Relaxed structures from a DFT study of a free-standing 1.21 nm thick (100) film of NbAs (I41md); 7 atomic layers

They can include metastable forms, forms that only their symmetry keeps from distorting, and reference structures, such as a clean host or a free molecule. Many lattices were held, and may come from another functional.

A film (14 As and 14 Nb atoms), relaxed in PBEsol:
28
Lattice="3.4692 0 0 0 11.7848 0 0 0 25.4" pbc="T T F"
As 1.735 4.009 7.538
As 0 7.095 7.539
Nb 1.735 9.037 7.688
Nb 0 11.417 7.657
As 1.735 0.924 9.17
Nb 0 2.986 9.213
Nb 1.735 5.944 9.174
As 0 9.75 9.45
As 1.735 3.932 10.94
Nb 0 0.048 10.981
As 0 6.813 10.982
Nb 1.735 8.771 11.067
As 1.735 1.014 12.7
Nb 0 2.982 12.7
Nb 1.735 5.871 12.7
As 0 9.848 12.7
Nb 1.735 8.771 14.333
Nb 0 0.048 14.419
As 0 6.813 14.418
As 1.735 3.932 14.46
As 0 9.75 15.95
As 1.735 0.924 16.23
Nb 0 2.986 16.187
Nb 1.735 5.944 16.226
Nb 1.735 9.037 17.712
Nb 0 11.417 17.743
As 1.735 4.009 17.862
As 0 7.095 17.861

A film (14 As and 14 Nb atoms), relaxed in r2SCAN:
28
Lattice="3.4692 0 0 0 11.7848 0 0 0 25.4" pbc="T T F"
As 0 7.08 7.44
As 1.735 3.995 7.467
Nb 1.735 9.044 7.603
Nb 0 11.375 7.569
As 1.735 0.932 9.104
Nb 1.735 5.932 9.112
Nb 0 3.008 9.173
As 0 9.754 9.405
As 1.735 3.947 10.926
As 0 6.814 10.946
Nb 0 0.051 10.951
Nb 1.735 8.779 11.042
As 1.735 1.016 12.7
Nb 0 2.992 12.7
Nb 1.735 5.885 12.7
As 0 9.852 12.7
Nb 0 0.051 14.449
Nb 1.735 8.779 14.358
As 1.735 3.947 14.474
As 0 6.814 14.454
As 0 9.754 15.995
Nb 0 3.008 16.227
As 1.735 0.932 16.296
Nb 1.735 5.932 16.288
Nb 1.735 9.044 17.797
Nb 0 11.375 17.831
As 1.735 3.995 17.933
As 0 7.08 17.96

A film (14 As and 14 Nb atoms, net moment 1.1 μB), relaxed in r2SCAN:
28
Lattice="3.4692 0 0 0 11.7848 0 0 0 25.4" pbc="T T F"
As 0 7.062 7.443
As 1.735 3.994 7.469
Nb 1.735 9.003 7.615
Nb 0 11.42 7.575
As 1.735 0.935 9.116
Nb 1.735 5.931 9.118
Nb 0 3.006 9.172
As 0 9.758 9.389
As 1.735 3.945 10.927
As 0 6.822 10.949
Nb 0 0.046 10.952
Nb 1.735 8.791 11.032
As 1.735 1.012 12.7
Nb 0 2.988 12.7
Nb 1.735 5.888 12.7
As 0 9.853 12.7
Nb 0 0.046 14.448
Nb 1.735 8.791 14.368
As 1.735 3.945 14.473
As 0 6.822 14.451
As 0 9.758 16.011
Nb 0 3.006 16.228
As 1.735 0.935 16.284
Nb 1.735 5.931 16.282
Nb 1.735 9.003 17.785
Nb 0 11.42 17.825
As 1.735 3.994 17.931
As 0 7.062 17.957
